Relaxed structures: Pm-3m SrZrO3(100) on P42/mnm TiO2(100)

3 cells of SrZrO3(100) on 4 of TiO2(100), with [011] along [001]; the film is strained by +4.5% and +1.0% in the plane and −0.9% along its normal. The learned potential PET-MAD placed the film on the substrate, for up to three pairs of terminations. DFT then relaxed up to 6 Å on each side of the interface, with the rest of the substrate held and the rest of the film rigid, and the same atoms of each slab alone.

The strained slab of Pm-3m SrZrO3(100) alone (45 O, 15 Sr and 15 Zr atoms), relaxed in r2SCAN+rVV10:
75
Lattice="-5.9148 0 0 -2.9574 -9.175 0 0 0 32" pbc="T T F"
O -3.017 -4.409 6.763
O -3.045 -1.312 6.814
Zr -7.458 -8.945 6.966
O -3.028 -7.467 7.019
O -5.984 -7.398 6.981
Zr -4.511 -5.855 6.953
Zr -1.62 -2.831 6.96
O -5.993 -4.35 7.104
O -6.02 -1.316 7.138
Sr -4.526 -8.904 8.701
Sr -7.514 -5.843 8.722
Sr -4.561 -2.763 8.78
O -7.258 -9.026 8.879
O -4.336 -5.847 8.87
O -1.889 -2.922 8.872
O -6.014 -1.331 10.796
Zr -7.521 -8.946 10.932
O -3.254 -7.63 10.911
O -6.197 -7.242 10.917
Zr -4.523 -5.886 10.934
O -5.814 -4.208 10.854
Zr -1.563 -2.845 10.935
O -2.839 -4.577 11.042
O -3.076 -1.345 11.047
O -7.48 -8.959 12.953
Sr -4.523 -8.959 12.953
Sr -7.48 -5.901 12.953
O -4.523 -5.901 12.953
Sr -4.523 -2.842 12.953
O -1.566 -2.842 12.953
Zr -7.48 -8.959 15.004
O -6.002 -7.43 15.004
O -3.044 -7.43 15.004
Zr -4.523 -5.901 15.004
O -6.002 -4.372 15.004
O -3.044 -4.372 15.004
Zr -1.566 -2.842 15.004
O -6.002 -1.313 15.004
O -3.044 -1.313 15.004
O -7.48 -8.959 17.055
Sr -4.523 -8.959 17.055
Sr -7.48 -5.901 17.055
O -4.523 -5.901 17.055
Sr -4.523 -2.842 17.055
O -1.566 -2.842 17.055
Zr -7.48 -8.959 19.106
O -6.002 -7.43 19.106
O -3.044 -7.43 19.106
Zr -4.523 -5.901 19.106
O -6.002 -4.372 19.106
O -3.044 -4.372 19.106
Zr -1.566 -2.842 19.106
O -6.002 -1.313 19.106
O -3.044 -1.313 19.106
O -7.56 -9.138 21.144
Sr -4.435 -8.681 21.092
O -4.602 -6.08 21.144
Sr -7.392 -5.623 21.092
O -1.645 -3.021 21.144
Sr -4.435 -2.565 21.092
Zr -7.423 -8.916 23.224
O -5.921 -7.562 23.151
O -3.045 -7.505 23.174
Zr -4.466 -5.858 23.224
O -2.964 -4.504 23.151
O -6.003 -4.447 23.174
Zr -1.508 -2.8 23.224
O -5.921 -1.445 23.151
O -3.045 -1.389 23.174
Sr -4.357 -8.662 24.942
Sr -7.315 -5.603 24.942
Sr -4.357 -2.545 24.942
O -4.695 -6.183 25.212
O -1.737 -3.125 25.212
O -4.695 -0.067 25.212

The interface (109 O, 15 Sr, 32 Ti and 15 Zr atoms), relaxed in r2SCAN+rVV10:
171
Lattice="-5.9148 0 0 -2.9574 -9.175 0 0 0 51.2" pbc="T T F"
O -5.917 -7.46 6.801
O -2.959 -7.46 6.801
O -5.917 -2.873 6.801
O -2.959 -2.873 6.801
Ti -7.397 -6.964 7.776
Ti -4.44 -6.964 7.776
Ti -4.44 -2.377 7.776
Ti -1.482 -2.377 7.776
O -5.912 -5.762 8.557
O -2.955 -5.762 8.557
O -5.912 -1.175 8.557
O -2.955 -1.175 8.557
O -7.393 -8.17 9.144
O -4.435 -8.17 9.144
O -4.435 -3.583 9.144
O -1.478 -3.583 9.144
Ti -5.925 -4.62 10.018
Ti -2.967 -4.62 10.018
Ti -5.925 -0.033 10.018
Ti -2.967 -0.033 10.018
O -7.394 -5.435 10.912
O -4.437 -5.435 10.912
O -4.437 -0.848 10.912
O -1.479 -0.848 10.912
O -5.914 -7.725 11.426
O -2.957 -7.725 11.426
O -5.914 -3.138 11.426
O -2.957 -3.138 11.426
Ti -7.393 -6.881 12.331
Ti -4.436 -6.881 12.331
Ti -4.436 -2.294 12.331
Ti -1.479 -2.294 12.331
O -5.915 -5.983 13.229
O -2.957 -5.983 13.229
O -5.915 -1.396 13.229
O -2.957 -1.396 13.229
O -7.393 -8.277 13.727
O -4.436 -8.277 13.727
O -4.436 -3.689 13.727
O -1.479 -3.689 13.727
Ti -5.915 -4.588 14.625
Ti -2.957 -4.588 14.625
Ti -2.957 0 14.625
Ti 0 0 14.625
O -7.394 -5.485 15.523
O -4.436 -5.485 15.523
O -4.436 -0.898 15.523
O -1.479 -0.898 15.523
O -5.915 -7.779 16.02
O -2.957 -7.779 16.02
O -5.915 -3.192 16.02
O -2.957 -3.192 16.02
Ti -7.393 -6.881 16.918
Ti -4.436 -6.881 16.918
Ti -4.436 -2.294 16.918
Ti -1.479 -2.294 16.918
O -5.915 -5.983 17.816
O -2.957 -5.983 17.816
O -5.915 -1.396 17.816
O -2.957 -1.396 17.816
O -7.393 -8.277 18.314
O -4.436 -8.277 18.314
O -4.436 -3.689 18.314
O -1.479 -3.689 18.314
Ti -5.915 -4.588 19.212
Ti -2.957 -4.588 19.212
Ti -2.957 0 19.212
Ti 0 0 19.212
O -4.423 -0.908 20.047
O -1.497 -0.922 20.042
O -7.411 -5.494 20.102
O -4.42 -5.505 20.1
O -5.896 -3.228 20.628
O -5.912 -7.819 20.686
O -2.961 -3.207 20.652
O -2.982 -7.873 20.757
Ti -1.412 -2.36 21.407
Ti -4.463 -6.915 21.522
Ti -4.284 -2.165 21.532
Ti -7.265 -6.814 21.619
O -5.906 -1.242 22.16
O -5.903 -5.91 22.343
O -2.957 -5.886 22.395
O -2.958 -1.239 22.353
O -1.499 -3.401 22.983
O -4.433 -3.331 23.089
O -7.335 -8.024 23.177
O -4.489 -8.044 23.171
Ti -8.865 -9.163 23.423
Ti -3.022 -4.589 23.597
Ti -2.94 -0.088 24.15
Ti -5.928 -3.849 24.312
O -1.33 -0.928 24.512
O -4.592 -0.86 24.561
O -4.499 -5.01 24.793
O -1.642 -4.814 24.878
O -5.841 -3.063 25.938
O -5.869 -8.834 26.113
Sr -6.229 -6.421 26.202
O -2.768 -7.056 26.356
Sr -3.107 -3.277 26.455
Sr -0.098 -0.295 26.528
O -4.538 -4.851 27.996
O -1.56 -4.799 27.973
O -1.585 -1.823 27.992
Zr -3.083 -6.413 28.14
Zr -6.013 -3.321 28.104
O -4.495 -1.762 28.087
Zr -3.033 -0.172 28.217
O -7.409 -7.938 28.618
O -4.471 -7.937 28.57
O -6.029 -3.344 30.138
Sr -6.108 -6.3 30.208
O -2.841 -6.114 30.227
O -2.877 -0.569 30.22
Sr -2.953 -3.282 30.315
Sr -0.104 -0.2 30.274
O -7.42 -7.899 32.232
O -4.463 -7.899 32.232
Zr -2.984 -6.369 32.232
O -7.42 -4.84 32.232
O -4.463 -4.84 32.232
Zr -5.941 -3.311 32.232
O -4.463 -1.782 32.232
O -1.505 -1.782 32.232
Zr -2.984 -0.253 32.232
Sr -5.941 -6.369 34.283
O -2.984 -6.369 34.283
O -5.941 -3.311 34.283
Sr -2.984 -3.311 34.283
Sr -5.941 -0.253 34.283
O -2.984 -0.253 34.283
O -7.42 -7.899 36.334
O -4.463 -7.899 36.334
Zr -2.984 -6.369 36.334
O -7.42 -4.84 36.334
O -4.463 -4.84 36.334
Zr -5.941 -3.311 36.334
O -4.463 -1.782 36.334
O -1.505 -1.782 36.334
Zr -2.984 -0.253 36.334
Sr -5.941 -6.369 38.386
O -2.984 -6.369 38.386
O -5.941 -3.311 38.386
Sr -2.984 -3.311 38.386
Sr -5.941 -0.253 38.386
O -2.984 -0.253 38.386
O -7.423 -7.904 40.404
O -4.463 -7.901 40.406
Zr -2.99 -6.372 40.4
O -7.42 -4.843 40.406
O -4.465 -4.846 40.404
Zr -5.947 -3.314 40.4
O -4.463 -1.784 40.406
O -1.508 -1.787 40.404
Zr -2.99 -0.255 40.4
O -2.975 -6.375 42.482
O -5.933 -3.317 42.482
O -2.975 -0.259 42.482
Sr -5.949 -6.369 42.642
Sr -2.992 -3.311 42.642
Sr -5.949 -0.252 42.642
O -7.42 -7.905 44.381
O -4.459 -7.905 44.383
Zr -2.987 -6.371 44.401
O -7.417 -4.847 44.383
O -4.463 -4.846 44.381
Zr -5.944 -3.313 44.401
O -4.459 -1.788 44.383
O -1.505 -1.788 44.381
Zr -2.987 -0.254 44.401

The strained slab of Pm-3m SrZrO3(100) alone (45 O, 15 Sr and 15 Zr atoms), relaxed in r2SCAN+rVV10:
75
Lattice="-5.9148 0 0 -2.9574 -9.175 0 0 0 32" pbc="T T F"
O -2.488 -6.743 6.898
O -6.275 -3.583 6.882
O -3.289 -0.57 6.889
Sr -6.027 -6.093 7.097
Sr -5.754 -0.036 7.144
Sr -2.81 -3.034 7.16
O -4.285 -4.813 8.599
O -4.62 -7.789 8.659
Zr -2.939 -6.359 8.829
Zr -5.851 -3.295 8.839
Zr -2.969 -0.205 8.849
O -1.343 -1.725 8.854
O -4.274 -2.006 8.999
O -7.616 -8.212 9.128
O -7.224 -5.082 9.068
O -3.203 -6.528 10.906
O -5.815 -3.529 10.915
O -2.788 -0.421 10.923
Sr -5.856 -6.212 11.005
Sr -3.035 -3.128 10.999
Sr -0.096 -0.114 11.001
O -7.408 -7.942 12.956
O -4.45 -7.942 12.956
Zr -2.972 -6.413 12.956
O -7.408 -4.883 12.956
O -4.45 -4.883 12.956
Zr -5.929 -3.354 12.956
O -4.45 -1.825 12.956
O -1.493 -1.825 12.956
Zr -2.972 -0.296 12.956
Sr -5.929 -6.413 15.007
O -2.972 -6.413 15.007
O -5.929 -3.354 15.007
Sr -2.972 -3.354 15.007
Sr -5.929 -0.296 15.007
O -2.972 -0.296 15.007
O -7.408 -7.942 17.058
O -4.45 -7.942 17.058
Zr -2.972 -6.413 17.058
O -7.408 -4.883 17.058
O -4.45 -4.883 17.058
Zr -5.929 -3.354 17.058
O -4.45 -1.825 17.058
O -1.493 -1.825 17.058
Zr -2.972 -0.296 17.058
Sr -5.929 -6.413 19.109
O -2.972 -6.413 19.109
O -5.929 -3.354 19.109
Sr -2.972 -3.354 19.109
Sr -5.929 -0.296 19.109
O -2.972 -0.296 19.109
O -7.411 -7.947 21.127
O -4.45 -7.944 21.129
Zr -2.977 -6.415 21.123
O -7.408 -4.886 21.129
O -4.453 -4.889 21.127
Zr -5.935 -3.357 21.123
O -4.451 -1.827 21.129
O -1.496 -1.831 21.127
Zr -2.977 -0.299 21.123
O -2.963 -6.418 23.205
O -5.92 -3.36 23.205
O -2.963 -0.302 23.205
Sr -5.937 -6.412 23.366
Sr -2.979 -3.354 23.366
Sr -5.937 -0.295 23.366
O -7.408 -7.948 25.104
O -4.447 -7.948 25.107
Zr -2.975 -6.414 25.124
O -7.404 -4.89 25.107
O -4.451 -4.889 25.104
Zr -5.932 -3.356 25.124
O -4.447 -1.832 25.107
O -1.493 -1.831 25.104
Zr -2.975 -0.298 25.124
